Relaxed crystal structures

FeCl3 (R-3), relaxed in r2SCAN:
{"group": "R-3", "cell": {"a": 6.115, "c": 18.072}, "sites": [["Fe", "6c", 0, 0, 0.3335], ["Cl", "18f", 0.6391, 0.0003, 0.0755]]}

RbFeCl4 (I41/a), relaxed in r2SCAN+U:
{"group": "I4_1/a", "origin": 2, "cell": {"a": 6.84, "c": 16.093}, "sites": [["Rb", "4b", 0, 0.25, 0.625], ["Fe", "4a", 0, 0.25, 0.125], ["Cl", "16f", 0.124, 0.0123, 0.2023]]}

CuFeCl6 (R3), relaxed in r2SCAN+U:
{"group": "R3", "cell": {"a": 6.066, "c": 18.017}, "sites": [["Fe", "3a", 0, 0, 0.3333], ["Cu", "3a", 0, 0, 0.6664], ["Cl", "9b", 0.6425, 0.0053, 0.0747], ["Cl", "9b", 0.3631, 0.0046, 0.9248]]}

AgFeCl6 (P2/m), relaxed in r2SCAN+U:
{"group": "P2/m", "cell": {"a": 6.273, "b": 10.822, "c": 6.297, "beta": 108.66}, "sites": [["Ag", "2i", 0, 0.1689, 0], ["Fe", "2j", 0.5, 0.3355, 0], ["Cl", "2m", 0.224, 0, 0.2398], ["Cl", "2n", 0.7082, 0.5, 0.2327], ["Cl", "4o", 0.263, 0.3278, 0.2307], ["Cl", "4o", 0.7433, 0.1848, 0.2326]]}

CuFeCl6 (P2/c), relaxed in r2SCAN+U:
{"group": "P2/c", "cell": {"a": 6.025, "b": 13.525, "c": 5.979, "beta": 103.99}, "sites": [["Cu", "2e", 0, 0.0638, 0.25], ["Fe", "2e", 0, 0.3103, 0.25], ["Cl", "4g", 0.224, 0.0554, -0.0153], ["Cl", "4g", 0.2369, 0.1902, 0.4571], ["Cl", "4g", 0.1913, 0.3893, 0.0487]]}
